Relaxed structures from a DFT study of benzene adsorbed on bare TiN(100)

They can include metastable forms and reference structures, such as a clean host or a free molecule. Learned potentials proposed many of the starting structures, and made any amorphous part.

A slab (C6H6N52Ti52), relaxed in r2SCAN+rVV10 with the first 52 atoms held:
116
Lattice="10.77 0 0 0 10.77 0 0 0 27" pbc="T T F"
N 0 0 5
Ti 2.071 0.414 5
N 4.142 0.828 5
Ti 6.213 1.243 5
N 8.285 1.657 5
Ti 10.356 2.071 5
N 1.657 2.485 5
Ti 3.728 2.9 5
N 5.799 3.314 5
Ti 7.87 3.728 5
N 9.941 4.142 5
Ti 1.243 4.557 5
N 3.314 4.971 5
Ti 5.385 5.385 5
N 7.456 5.799 5
Ti 9.527 6.213 5
N 0.828 6.628 5
Ti 2.9 7.042 5
N 4.971 7.456 5
Ti 7.042 7.87 5
N 9.113 8.285 5
Ti 0.414 8.699 5
N 2.485 9.113 5
Ti 4.557 9.527 5
N 6.628 9.941 5
Ti 8.699 10.356 5
Ti 0 0 7.112
N 2.071 0.414 7.112
Ti 4.142 0.828 7.112
N 6.213 1.243 7.112
Ti 8.285 1.657 7.112
N 10.356 2.071 7.112
Ti 1.657 2.485 7.112
N 3.728 2.9 7.112
Ti 5.799 3.314 7.112
N 7.87 3.728 7.112
Ti 9.941 4.142 7.112
N 1.243 4.557 7.112
Ti 3.314 4.971 7.112
N 5.385 5.385 7.112
Ti 7.456 5.799 7.112
N 9.527 6.213 7.112
Ti 0.828 6.628 7.112
N 2.9 7.042 7.112
Ti 4.971 7.456 7.112
N 7.042 7.87 7.112
Ti 9.113 8.285 7.112
N 0.414 8.699 7.112
Ti 2.485 9.113 7.112
N 4.557 9.527 7.112
Ti 6.628 9.941 7.112
N 8.699 10.356 7.112
N 0 0.001 9.24
Ti 2.074 0.418 9.228
N 4.143 0.827 9.239
Ti 6.21 1.245 9.228
N 8.284 1.657 9.24
Ti 10.359 2.073 9.224
N 1.656 2.486 9.238
Ti 3.728 2.9 9.212
N 5.8 3.314 9.239
Ti 7.868 3.727 9.224
N 9.942 4.142 9.24
Ti 1.246 4.554 9.228
N 3.314 4.972 9.239
Ti 5.383 5.381 9.229
N 7.456 5.798 9.24
Ti 9.529 6.212 9.221
N 0.83 6.628 9.24
Ti 2.901 7.039 9.224
N 4.97 7.456 9.241
Ti 7.04 7.869 9.221
N 9.113 8.285 9.239
Ti 0.416 8.7 9.221
N 2.486 9.114 9.241
Ti 4.555 9.53 9.224
N 6.627 9.942 9.24
Ti 8.697 10.357 9.221
Ti 10.769 0.002 11.23
Ti 4.141 0.839 11.24
Ti 8.284 1.658 11.23
Ti 1.667 2.487 11.24
Ti 5.79 3.313 11.24
Ti 9.942 4.141 11.23
Ti 3.315 4.961 11.241
Ti 7.457 5.798 11.23
Ti 0.83 6.629 11.23
Ti 4.969 7.456 11.231
Ti 9.113 8.285 11.23
Ti 2.487 9.114 11.231
Ti 6.626 9.941 11.23
N 3.728 2.9 11.317
N 2.069 0.411 11.378
N 6.217 1.24 11.378
N 10.354 2.07 11.391
N 7.872 3.729 11.391
N 1.239 4.559 11.378
N 5.387 5.389 11.378
N 9.527 6.214 11.385
N 2.899 7.045 11.39
N 7.042 7.87 11.385
N 0.414 8.699 11.385
N 4.558 9.525 11.39
N 8.699 10.355 11.385
H 4.674 0.615 14.312
H 2.219 0.954 14.31
C 4.264 1.62 14.296
C 2.883 1.81 14.304
H 6.195 2.572 14.308
C 5.12 2.722 14.296
C 2.357 3.101 14.298
H 1.282 3.251 14.312
C 4.594 4.013 14.298
C 3.213 4.203 14.294
H 5.258 4.869 14.301
H 2.802 5.208 14.307

A slab (C6H6N52Ti52), relaxed in r2SCAN+rVV10 with the first 52 atoms held:
116
Lattice="10.77 0 0 0 10.77 0 0 0 27" pbc="T T F"
N 0 0 5
Ti 2.071 0.414 5
N 4.142 0.828 5
Ti 6.213 1.243 5
N 8.285 1.657 5
Ti 10.356 2.071 5
N 1.657 2.485 5
Ti 3.728 2.9 5
N 5.799 3.314 5
Ti 7.87 3.728 5
N 9.941 4.142 5
Ti 1.243 4.557 5
N 3.314 4.971 5
Ti 5.385 5.385 5
N 7.456 5.799 5
Ti 9.527 6.213 5
N 0.828 6.628 5
Ti 2.9 7.042 5
N 4.971 7.456 5
Ti 7.042 7.87 5
N 9.113 8.285 5
Ti 0.414 8.699 5
N 2.485 9.113 5
Ti 4.557 9.527 5
N 6.628 9.941 5
Ti 8.699 10.356 5
Ti 0 0 7.112
N 2.071 0.414 7.112
Ti 4.142 0.828 7.112
N 6.213 1.243 7.112
Ti 8.285 1.657 7.112
N 10.356 2.071 7.112
Ti 1.657 2.485 7.112
N 3.728 2.9 7.112
Ti 5.799 3.314 7.112
N 7.87 3.728 7.112
Ti 9.941 4.142 7.112
N 1.243 4.557 7.112
Ti 3.314 4.971 7.112
N 5.385 5.385 7.112
Ti 7.456 5.799 7.112
N 9.527 6.213 7.112
Ti 0.828 6.628 7.112
N 2.9 7.042 7.112
Ti 4.971 7.456 7.112
N 7.042 7.87 7.112
Ti 9.113 8.285 7.112
N 0.414 8.699 7.112
Ti 2.485 9.113 7.112
N 4.557 9.527 7.112
Ti 6.628 9.941 7.112
N 8.699 10.356 7.112
Ti 2.073 0.413 9.221
N 4.143 0.828 9.24
Ti 6.215 1.24 9.224
N 8.284 1.656 9.24
Ti 10.354 2.07 9.221
N 1.657 2.485 9.239
Ti 3.73 2.901 9.221
N 5.8 3.314 9.24
Ti 7.869 3.731 9.224
N 9.941 4.142 9.24
Ti 1.241 4.558 9.221
N 3.314 4.972 9.24
Ti 5.387 5.389 9.228
N 7.457 5.798 9.238
Ti 9.523 6.216 9.228
N 0.828 6.628 9.24
Ti 2.902 7.043 9.224
N 4.97 7.456 9.238
Ti 7.042 7.87 9.212
N 9.114 8.284 9.238
Ti 0.411 8.697 9.224
N 2.486 9.113 9.24
Ti 4.561 9.525 9.228
N 6.627 9.943 9.238
Ti 8.697 10.352 9.228
N 0 10.769 9.24
Ti 4.144 0.829 11.23
Ti 8.283 1.657 11.231
Ti 1.657 2.485 11.229
Ti 5.801 3.314 11.231
Ti 9.94 4.141 11.23
Ti 3.313 4.973 11.23
Ti 7.455 5.809 11.24
Ti 0.828 6.629 11.23
Ti 4.981 7.457 11.24
Ti 9.103 8.283 11.24
Ti 2.486 9.112 11.23
Ti 6.629 9.931 11.24
Ti 0.001 10.768 11.23
N 7.042 7.87 11.316
N 2.071 0.415 11.385
N 6.213 1.245 11.39
N 10.356 2.071 11.385
N 3.728 2.9 11.385
N 7.871 3.726 11.39
N 1.243 4.556 11.385
N 5.383 5.381 11.377
N 9.531 6.211 11.378
N 2.897 7.041 11.39
N 0.416 8.7 11.39
N 4.553 9.53 11.378
N 8.701 10.359 11.377
H 8.161 5.66 14.3
H 5.685 5.799 14.295
C 7.669 6.628 14.286
C 6.278 6.706 14.291
H 9.517 7.735 14.3
C 8.433 7.796 14.285
C 5.649 7.949 14.285
H 4.565 8.01 14.299
C 7.804 9.039 14.29
C 6.412 9.117 14.285
H 8.397 9.946 14.294
H 5.921 10.085 14.298

A slab (C6H6N52Ti52), relaxed in r2SCAN+rVV10 with the first 52 atoms held:
116
Lattice="10.77 0 0 0 10.77 0 0 0 27" pbc="T T F"
N 0 0 5
Ti 2.071 0.414 5
N 4.142 0.828 5
Ti 6.213 1.243 5
N 8.285 1.657 5
Ti 10.356 2.071 5
N 1.657 2.485 5
Ti 3.728 2.9 5
N 5.799 3.314 5
Ti 7.87 3.728 5
N 9.941 4.142 5
Ti 1.243 4.557 5
N 3.314 4.971 5
Ti 5.385 5.385 5
N 7.456 5.799 5
Ti 9.527 6.213 5
N 0.828 6.628 5
Ti 2.9 7.042 5
N 4.971 7.456 5
Ti 7.042 7.87 5
N 9.113 8.285 5
Ti 0.414 8.699 5
N 2.485 9.113 5
Ti 4.557 9.527 5
N 6.628 9.941 5
Ti 8.699 10.356 5
Ti 0 0 7.112
N 2.071 0.414 7.112
Ti 4.142 0.828 7.112
N 6.213 1.243 7.112
Ti 8.285 1.657 7.112
N 10.356 2.071 7.112
Ti 1.657 2.485 7.112
N 3.728 2.9 7.112
Ti 5.799 3.314 7.112
N 7.87 3.728 7.112
Ti 9.941 4.142 7.112
N 1.243 4.557 7.112
Ti 3.314 4.971 7.112
N 5.385 5.385 7.112
Ti 7.456 5.799 7.112
N 9.527 6.213 7.112
Ti 0.828 6.628 7.112
N 2.9 7.042 7.112
Ti 4.971 7.456 7.112
N 7.042 7.87 7.112
Ti 9.113 8.285 7.112
N 0.414 8.699 7.112
Ti 2.485 9.113 7.112
N 4.557 9.527 7.112
Ti 6.628 9.941 7.112
N 8.699 10.356 7.112
N 0 0 9.241
Ti 2.07 0.413 9.221
N 4.142 0.828 9.239
Ti 6.215 1.244 9.221
N 8.285 1.657 9.241
Ti 10.354 2.074 9.224
N 1.656 2.486 9.24
Ti 3.727 2.901 9.221
N 5.799 3.315 9.24
Ti 7.873 3.732 9.228
N 9.942 4.141 9.239
Ti 1.239 4.559 9.228
N 3.313 4.971 9.24
Ti 5.388 5.387 9.224
N 7.455 5.799 9.238
Ti 9.527 6.213 9.212
N 0.83 6.628 9.238
Ti 2.897 7.04 9.224
N 4.971 7.456 9.24
Ti 7.046 7.868 9.229
N 9.113 8.286 9.239
Ti 0.412 8.695 9.228
N 2.485 9.112 9.24
Ti 4.558 9.526 9.221
N 6.629 9.941 9.24
Ti 8.7 10.353 9.224
Ti 10.768 0 11.231
Ti 4.142 0.828 11.229
Ti 8.286 1.657 11.231
Ti 1.655 2.485 11.23
Ti 5.798 3.315 11.23
Ti 9.941 4.152 11.24
Ti 3.313 4.972 11.23
Ti 7.466 5.8 11.24
Ti 0.819 6.627 11.24
Ti 4.971 7.455 11.23
Ti 9.114 8.274 11.241
Ti 2.487 9.111 11.23
Ti 6.629 9.943 11.23
N 9.527 6.213 11.317
N 2.072 0.414 11.385
N 6.213 1.243 11.385
N 10.357 2.069 11.39
N 3.728 2.899 11.385
N 7.868 3.724 11.378
N 1.246 4.554 11.378
N 5.383 5.384 11.391
N 2.902 7.043 11.39
N 7.039 7.873 11.378
N 0.416 8.702 11.378
N 4.557 9.528 11.385
N 8.698 10.358 11.39
H 10.47 3.923 14.309
H 8.013 4.251 14.303
C 10.055 4.926 14.293
C 8.673 5.11 14.298
H 1.211 5.887 14.309
C 0.135 6.032 14.295
C 8.142 6.397 14.294
H 7.066 6.543 14.305
C 10.373 7.32 14.299
C 8.992 7.503 14.292
H 0.263 8.179 14.304
H 8.577 8.507 14.306

A slab (C6H6N52Ti52), relaxed in r2SCAN+rVV10 with the first 52 atoms held:
116
Lattice="10.77 0 0 0 10.77 0 0 0 27" pbc="T T F"
N 0 0 5
Ti 2.071 0.414 5
N 4.142 0.828 5
Ti 6.213 1.243 5
N 8.285 1.657 5
Ti 10.356 2.071 5
N 1.657 2.485 5
Ti 3.728 2.9 5
N 5.799 3.314 5
Ti 7.87 3.728 5
N 9.941 4.142 5
Ti 1.243 4.557 5
N 3.314 4.971 5
Ti 5.385 5.385 5
N 7.456 5.799 5
Ti 9.527 6.213 5
N 0.828 6.628 5
Ti 2.9 7.042 5
N 4.971 7.456 5
Ti 7.042 7.87 5
N 9.113 8.285 5
Ti 0.414 8.699 5
N 2.485 9.113 5
Ti 4.557 9.527 5
N 6.628 9.941 5
Ti 8.699 10.356 5
Ti 0 0 7.112
N 2.071 0.414 7.112
Ti 4.142 0.828 7.112
N 6.213 1.243 7.112
Ti 8.285 1.657 7.112
N 10.356 2.071 7.112
Ti 1.657 2.485 7.112
N 3.728 2.9 7.112
Ti 5.799 3.314 7.112
N 7.87 3.728 7.112
Ti 9.941 4.142 7.112
N 1.243 4.557 7.112
Ti 3.314 4.971 7.112
N 5.385 5.385 7.112
Ti 7.456 5.799 7.112
N 9.527 6.213 7.112
Ti 0.828 6.628 7.112
N 2.9 7.042 7.112
Ti 4.971 7.456 7.112
N 7.042 7.87 7.112
Ti 9.113 8.285 7.112
N 0.414 8.699 7.112
Ti 2.485 9.113 7.112
N 4.557 9.527 7.112
Ti 6.628 9.941 7.112
N 8.699 10.356 7.112
N 0.001 0 9.239
Ti 2.068 0.413 9.224
N 4.143 0.828 9.241
Ti 6.217 1.241 9.228
N 8.285 1.658 9.238
Ti 10.354 2.067 9.229
N 1.657 2.484 9.24
Ti 3.73 2.898 9.221
N 5.8 3.314 9.24
Ti 7.872 3.725 9.224
N 9.941 4.142 9.24
Ti 1.241 4.555 9.22
N 3.314 4.971 9.239
Ti 5.387 5.386 9.221
N 7.457 5.8 9.241
Ti 9.526 6.216 9.224
N 0.827 6.628 9.24
Ti 2.898 7.043 9.221
N 4.971 7.457 9.24
Ti 7.045 7.874 9.228
N 9.113 8.283 9.239
Ti 0.41 8.701 9.229
N 2.485 9.113 9.24
Ti 4.559 9.529 9.223
N 6.627 9.941 9.238
Ti 8.699 10.356 9.212
Ti 4.143 0.827 11.231
Ti 8.286 1.647 11.24
Ti 1.658 2.484 11.23
Ti 5.801 3.315 11.23
Ti 9.94 4.142 11.23
Ti 3.314 4.971 11.23
Ti 7.457 5.8 11.231
Ti 0.827 6.626 11.23
Ti 4.97 7.457 11.23
Ti 9.112 8.294 11.241
Ti 2.486 9.114 11.23
Ti 6.637 9.942 11.239
Ti 10.76 10.769 11.242
N 8.699 10.356 11.317
N 2.074 0.415 11.391
N 6.21 1.244 11.379
N 10.358 2.075 11.377
N 3.728 2.9 11.385
N 7.87 3.73 11.39
N 1.243 4.556 11.385
N 5.385 5.385 11.385
N 9.528 6.211 11.39
N 2.9 7.041 11.385
N 7.04 7.867 11.379
N 0.418 8.696 11.376
N 4.555 9.526 11.39
C 10.018 0.17 14.28
C 7.61 0.36 14.31
H 0.227 0.638 14.287
H 6.717 0.973 14.326
C 8.867 0.96 14.294
H 8.954 2.041 14.309
H 8.564 7.869 14.302
H 0.031 8.937 14.277
C 8.65 8.95 14.289
H 6.522 9.272 14.324
C 9.908 9.551 14.283
C 7.501 9.741 14.302

A slab (C6H6N52Ti52), relaxed in r2SCAN+rVV10 with the first 52 atoms held:
116
Lattice="10.77 0 0 0 10.77 0 0 0 27" pbc="T T F"
N 0 0 5
Ti 2.071 0.414 5
N 4.142 0.828 5
Ti 6.213 1.243 5
N 8.285 1.657 5
Ti 10.356 2.071 5
N 1.657 2.485 5
Ti 3.728 2.9 5
N 5.799 3.314 5
Ti 7.87 3.728 5
N 9.941 4.142 5
Ti 1.243 4.557 5
N 3.314 4.971 5
Ti 5.385 5.385 5
N 7.456 5.799 5
Ti 9.527 6.213 5
N 0.828 6.628 5
Ti 2.9 7.042 5
N 4.971 7.456 5
Ti 7.042 7.87 5
N 9.113 8.285 5
Ti 0.414 8.699 5
N 2.485 9.113 5
Ti 4.557 9.527 5
N 6.628 9.941 5
Ti 8.699 10.356 5
Ti 0 0 7.112
N 2.071 0.414 7.112
Ti 4.142 0.828 7.112
N 6.213 1.243 7.112
Ti 8.285 1.657 7.112
N 10.356 2.071 7.112
Ti 1.657 2.485 7.112
N 3.728 2.9 7.112
Ti 5.799 3.314 7.112
N 7.87 3.728 7.112
Ti 9.941 4.142 7.112
N 1.243 4.557 7.112
Ti 3.314 4.971 7.112
N 5.385 5.385 7.112
Ti 7.456 5.799 7.112
N 9.527 6.213 7.112
Ti 0.828 6.628 7.112
N 2.9 7.042 7.112
Ti 4.971 7.456 7.112
N 7.042 7.87 7.112
Ti 9.113 8.285 7.112
N 0.414 8.699 7.112
Ti 2.485 9.113 7.112
N 4.557 9.527 7.112
Ti 6.628 9.941 7.112
N 8.699 10.356 7.112
N 0.001 0 9.242
Ti 2.066 0.434 9.221
N 4.139 0.831 9.241
Ti 6.209 1.244 9.222
N 8.29 1.662 9.241
Ti 10.378 2.093 9.233
N 1.655 2.488 9.246
Ti 3.698 2.909 9.234
N 5.795 3.314 9.241
Ti 7.882 3.733 9.227
Ti 1.243 4.557 9.212
Ti 5.373 5.38 9.227
N 7.461 5.798 9.241
Ti 9.557 6.204 9.234
N 0.83 6.625 9.246
Ti 2.877 7.02 9.233
N 4.965 7.451 9.241
Ti 7.046 7.869 9.222
N 9.117 8.282 9.241
Ti 0.419 8.679 9.221
N 2.484 9.113 9.242
Ti 4.555 9.524 9.222
N 6.628 9.941 9.237
Ti 8.7 10.36 9.222
N 9.944 4.143 9.25
N 3.312 4.97 9.25
Ti 0.001 0.007 11.228
Ti 4.139 0.829 11.23
Ti 8.281 1.658 11.227
Ti 5.804 3.316 11.228
N 1.243 4.556 11.211
Ti 7.451 5.796 11.228
Ti 4.974 7.455 11.227
Ti 9.117 8.284 11.23
Ti 2.485 9.106 11.228
Ti 6.628 9.941 11.228
N 10.346 2.049 11.35
N 3.745 2.883 11.35
Ti 9.952 4.146 11.319
Ti 3.304 4.967 11.319
N 9.51 6.23 11.35
N 2.91 7.064 11.35
N 2.071 0.415 11.382
N 6.213 1.241 11.38
Ti 1.654 2.491 11.432
N 7.872 3.728 11.39
N 5.383 5.385 11.39
Ti 0.832 6.622 11.432
N 7.043 7.872 11.38
N 0.414 8.698 11.382
N 4.558 9.527 11.379
N 8.697 10.356 11.379
C 1.501 3.101 13.595
C 0.985 6.012 13.595
C 0.157 3.672 13.813
C 2.563 4.097 13.82
C 10.692 5.016 13.82
C 2.329 5.441 13.813
H 1.666 2.16 14.129
H 10.116 2.996 14.071
H 3.557 3.737 14.073
H 9.699 5.376 14.073
H 3.14 6.117 14.071
H 0.82 6.952 14.129

A slab (C6H6N52Ti52), relaxed in rev-vdW-DF2 with the first 52 atoms held:
116
Lattice="10.7851 0 0 0 10.7851 0 0 0 27.0378" pbc="T T F"
N 0 0 5.007
Ti 2.074 0.415 5.007
N 4.148 0.829 5.007
Ti 6.222 1.245 5.007
N 8.297 1.659 5.007
Ti 10.37 2.074 5.007
N 1.659 2.489 5.007
Ti 3.733 2.904 5.007
N 5.807 3.319 5.007
Ti 7.881 3.733 5.007
N 9.955 4.148 5.007
Ti 1.245 4.563 5.007
N 3.319 4.978 5.007
Ti 5.393 5.393 5.007
N 7.466 5.807 5.007
Ti 9.54 6.222 5.007
N 0.829 6.637 5.007
Ti 2.904 7.052 5.007
N 4.978 7.466 5.007
Ti 7.052 7.881 5.007
N 9.126 8.297 5.007
Ti 0.415 8.711 5.007
N 2.489 9.126 5.007
Ti 4.563 9.54 5.007
N 6.637 9.955 5.007
Ti 8.711 10.37 5.007
Ti 0 0 7.122
N 2.074 0.415 7.122
Ti 4.148 0.829 7.122
N 6.222 1.245 7.122
Ti 8.297 1.659 7.122
N 10.37 2.074 7.122
Ti 1.659 2.489 7.122
N 3.733 2.904 7.122
Ti 5.807 3.319 7.122
N 7.881 3.733 7.122
Ti 9.955 4.148 7.122
N 1.245 4.563 7.122
Ti 3.319 4.978 7.122
N 5.393 5.393 7.122
Ti 7.466 5.807 7.122
N 9.54 6.222 7.122
Ti 0.829 6.637 7.122
N 2.904 7.052 7.122
Ti 4.978 7.466 7.122
N 7.052 7.881 7.122
Ti 9.126 8.297 7.122
N 0.415 8.711 7.122
Ti 2.489 9.126 7.122
N 4.563 9.54 7.122
Ti 6.637 9.955 7.122
N 8.711 10.37 7.122
Ti 2.073 0.413 9.23
Ti 6.223 1.246 9.23
Ti 10.369 2.077 9.233
Ti 3.732 2.905 9.23
Ti 7.883 3.736 9.237
Ti 1.241 4.565 9.237
Ti 5.395 5.394 9.233
N 7.465 5.807 9.25
Ti 9.541 6.222 9.224
N 0.831 6.637 9.25
Ti 2.901 7.051 9.233
Ti 7.055 7.879 9.237
Ti 0.413 8.708 9.237
Ti 4.564 9.539 9.23
Ti 8.712 10.367 9.233
N 0 0 9.254
N 4.148 0.83 9.252
N 8.297 1.659 9.254
N 1.658 2.489 9.254
N 5.807 3.319 9.253
N 9.956 4.147 9.251
N 3.318 4.978 9.254
N 4.978 7.466 9.254
N 9.126 8.297 9.251
N 2.489 9.125 9.253
N 6.638 9.955 9.254
Ti 10.784 0 11.246
Ti 4.148 0.83 11.245
Ti 8.297 1.659 11.246
Ti 1.658 2.488 11.245
Ti 5.806 3.319 11.244
Ti 3.319 4.979 11.245
Ti 4.977 7.465 11.245
Ti 2.49 9.125 11.244
Ti 6.638 9.957 11.245
Ti 9.954 4.157 11.252
Ti 7.475 5.808 11.251
N 9.541 6.222 11.34
Ti 0.821 6.636 11.251
Ti 9.127 8.287 11.253
N 2.075 0.415 11.399
N 6.222 1.244 11.399
N 10.371 2.072 11.404
N 3.733 2.903 11.399
N 7.88 3.73 11.393
N 1.247 4.561 11.393
N 5.391 5.392 11.404
N 2.905 7.053 11.404
N 7.049 7.883 11.393
N 0.416 8.714 11.393
N 4.563 9.541 11.399
N 8.71 10.372 11.404
C 9.835 4.857 14.349
C 9.258 7.594 14.348
H 10.06 3.786 14.365
H 7.694 4.561 14.365
C 8.505 5.291 14.355
H 1.129 5.449 14.361
C 0.092 5.791 14.353
C 8.216 6.659 14.355
H 7.18 7.002 14.364
C 10.588 7.159 14.353
H 0.615 7.89 14.36
H 9.033 8.664 14.363

A slab (C6H6N52Ti52), relaxed in vdW-DF2 with the first 52 atoms held:
116
Lattice="11.0371 0 0 0 11.0371 0 0 0 27.6696" pbc="T T F"
N 0 0 5.124
Ti 2.122 0.424 5.124
N 4.245 0.849 5.124
Ti 6.367 1.274 5.124
N 8.491 1.698 5.124
Ti 10.613 2.122 5.124
N 1.698 2.547 5.124
Ti 3.821 2.972 5.124
N 5.943 3.396 5.124
Ti 8.065 3.821 5.124
N 10.188 4.245 5.124
Ti 1.274 4.67 5.124
N 3.396 5.094 5.124
Ti 5.519 5.519 5.124
N 7.641 5.943 5.124
Ti 9.763 6.367 5.124
N 0.849 6.792 5.124
Ti 2.972 7.217 5.124
N 5.094 7.641 5.124
Ti 7.217 8.065 5.124
N 9.339 8.491 5.124
Ti 0.424 8.915 5.124
N 2.547 9.339 5.124
Ti 4.67 9.763 5.124
N 6.792 10.188 5.124
Ti 8.915 10.613 5.124
Ti 0 0 7.288
N 2.122 0.424 7.288
Ti 4.245 0.849 7.288
N 6.367 1.274 7.288
Ti 8.491 1.698 7.288
N 10.613 2.122 7.288
Ti 1.698 2.547 7.288
N 3.821 2.972 7.288
Ti 5.943 3.396 7.288
N 8.065 3.821 7.288
Ti 10.188 4.245 7.288
N 1.274 4.67 7.288
Ti 3.396 5.094 7.288
N 5.519 5.519 7.288
Ti 7.641 5.943 7.288
N 9.763 6.367 7.288
Ti 0.849 6.792 7.288
N 2.972 7.217 7.288
Ti 5.094 7.641 7.288
N 7.217 8.065 7.288
Ti 9.339 8.491 7.288
N 0.424 8.915 7.288
Ti 2.547 9.339 7.288
N 4.67 9.763 7.288
Ti 6.792 10.188 7.288
N 8.915 10.613 7.288
Ti 2.122 0.423 9.449
Ti 6.368 1.275 9.448
Ti 10.612 2.124 9.45
Ti 3.819 2.972 9.449
Ti 9.764 6.368 9.447
Ti 4.671 9.763 9.448
N 0 0 9.482
N 4.245 0.849 9.48
N 8.49 1.698 9.482
N 1.697 2.547 9.481
N 5.943 3.397 9.481
Ti 8.066 3.823 9.454
N 10.188 4.244 9.476
Ti 1.272 4.671 9.454
N 3.396 5.094 9.482
Ti 5.52 5.519 9.451
N 7.64 5.943 9.476
N 0.85 6.792 9.476
Ti 2.969 7.216 9.451
N 5.094 7.641 9.482
Ti 7.219 8.064 9.454
N 9.339 8.491 9.475
Ti 0.423 8.912 9.454
N 2.547 9.338 9.481
N 6.793 10.188 9.481
Ti 8.915 10.611 9.451
Ti -0.001 0.001 11.516
Ti 4.245 0.849 11.516
Ti 8.491 1.698 11.517
Ti 1.697 2.546 11.516
Ti 5.942 3.397 11.517
Ti 10.188 4.25 11.515
Ti 3.396 5.095 11.517
Ti 7.646 5.943 11.517
Ti 0.844 6.792 11.517
Ti 5.094 7.64 11.517
Ti 9.339 8.485 11.517
Ti 2.548 9.339 11.516
Ti 6.792 10.19 11.516
N 9.764 6.368 11.615
N 2.123 0.425 11.654
N 6.367 1.273 11.654
N 10.613 2.121 11.658
N 3.821 2.971 11.654
N 8.065 3.82 11.653
N 1.274 4.669 11.652
N 5.517 5.518 11.658
N 2.973 7.217 11.659
N 7.216 8.066 11.651
N 0.425 8.916 11.651
N 4.669 9.764 11.654
N 8.914 10.614 11.659
H 0.378 4.592 14.948
C 9.323 5.126 14.944
C 10.697 5.403 14.937
H 7.333 5.964 14.94
C 8.396 6.178 14.928
C 0.107 6.732 14.915
H 1.17 6.947 14.916
C 8.843 7.507 14.912
C 10.217 7.784 14.905
H 8.125 8.319 14.904
H 10.564 8.811 14.892
H 8.976 4.1 14.96
